Relaxed crystal structures

Al2O2Te (Cmmm), relaxed in r2SCAN:
{"group": "Cmmm", "cell": {"a": 5.917, "b": 10.418, "c": 4.031}, "sites": [["Al", "4i", 0, 0.1754, 0], ["O", "4e", 0.25, 0.25, 0], ["Te", "2d", 0, 0, 0.5]]}
